Relaxed surfaces of Ti3Nb2WO14 (P21/m)

Miller indices refer to the conventional cell with roughly a = 3.8 Å, b = 3.8 Å, c = 34.0 Å, beta = 93.2°. A slab's termination, or an adsorbate's site, needn't be the most stable one. Unless it was free, the lattice is the bulk crystal's, which may come from another functional.

A (001) slab (4 Nb, 28 O, 6 Ti and 2 W atoms), relaxed in r2SCAN+rVV10:
40
Lattice="3.7828 0 0 0 3.8243 0 0 0 48.2348" pbc="T T F"
O 2.837 0.269 7.379
W 2.837 0.171 9.059
O 2.837 2.2 9.293
O 0.946 0.34 9.568
O 2.837 0.347 11.357
O 0.946 2.302 11.78
Nb 0.946 0.485 11.883
O 0.946 0.371 13.775
O 2.837 3.629 15.585
Nb 0.946 0.057 15.658
O 0.946 1.904 16.221
O 0.946 0.002 17.812
Ti 0.946 1.989 18.227
O 2.837 1.908 18.611
O 0.946 1.933 20.195
Ti 2.837 1.9 20.588
O 2.837 0.004 20.964
O 2.837 1.913 22.553
Ti 2.837 0 22.928
O 0.946 0.002 23.321
O 2.837 3.822 24.914
Ti 0.946 0 25.307
O 0.946 1.911 25.681
O 0.946 3.821 27.27
Ti 0.946 1.925 27.647
O 2.837 1.891 28.04
O 0.946 1.916 29.624
Ti 2.837 1.835 30.007
O 2.837 3.822 30.423
O 2.837 1.921 32.013
O 0.946 0.196 32.65
Nb 2.837 3.767 32.577
O 2.837 3.454 34.46
Nb 2.837 3.339 36.352
O 2.837 1.523 36.455
O 0.946 3.477 36.877
O 2.837 3.484 38.666
O 0.946 1.624 38.942
W 0.946 3.653 39.175
O 0.946 3.556 40.856

A (001) slab (8 Nb, 56 O, 12 Ti and 4 W atoms), relaxed in r2SCAN+rVV10 with the first 42 atoms held:
80
Lattice="3.7828 0 0 0 3.8243 0 0 0 82.2696" pbc="T T F"
O 0.946 0 23.321
O 2.837 0 24.914
Ti 0.946 0.001 25.307
O 0.946 1.912 25.681
O 0.946 3.822 27.27
Ti 0.946 1.927 27.646
O 2.837 1.893 28.039
O 0.946 1.917 29.624
Ti 2.837 1.84 30.007
O 2.837 3.824 30.421
O 2.837 1.923 32.012
O 0.946 0.201 32.65
Nb 2.837 3.769 32.575
O 2.837 3.455 34.458
O 2.837 1.521 36.439
Nb 2.837 3.337 36.35
O 0.946 3.477 36.878
O 2.837 3.488 38.653
O 0.946 1.628 38.929
W 0.946 3.665 39.161
O 0.946 3.56 40.845
O 2.837 1.656 41.425
W 2.837 1.551 43.109
O 2.837 3.588 43.341
O 0.946 1.728 43.617
O 2.837 1.739 45.391
O 0.946 3.695 45.831
Nb 0.946 1.879 45.919
O 0.946 1.761 47.811
O 2.837 1.191 49.62
Nb 0.946 1.448 49.694
O 0.946 3.293 50.257
O 0.946 1.393 51.848
Ti 0.946 3.376 52.263
O 2.837 3.299 52.646
O 0.946 3.323 54.231
Ti 2.837 3.289 54.623
O 2.837 1.394 54.999
O 2.837 3.304 56.589
Ti 2.837 1.39 56.963
O 0.946 1.392 57.355
O 2.837 1.392 58.949
O 2.837 0.269 7.379
W 2.837 0.171 9.059
O 2.837 2.2 9.293
O 0.946 0.34 9.568
O 2.837 0.347 11.357
O 0.946 2.302 11.78
Nb 0.946 0.485 11.883
O 0.946 0.371 13.775
O 2.837 3.629 15.585
Nb 0.946 0.057 15.658
O 0.946 1.904 16.221
O 0.946 0.002 17.812
Ti 0.946 1.989 18.227
O 2.837 1.908 18.611
O 0.946 1.933 20.195
Ti 2.837 1.9 20.588
O 2.837 0.004 20.964
O 2.837 1.913 22.553
Ti 2.837 0 22.928
Ti 0.946 1.392 59.342
O 0.946 3.303 59.716
O 0.946 1.388 61.305
Ti 0.946 3.316 61.682
O 2.837 3.283 62.074
O 0.946 3.308 63.659
Ti 2.837 3.227 64.042
O 2.837 1.389 64.457
O 2.837 3.312 66.048
Nb 2.837 1.334 66.612
O 0.946 1.587 66.685
O 2.837 1.021 68.495
Nb 2.837 0.907 70.387
O 2.837 2.914 70.49
O 0.946 1.044 70.912
O 2.837 1.052 72.701
O 0.946 3.016 72.977
W 0.946 1.22 73.21
O 0.946 1.123 74.89
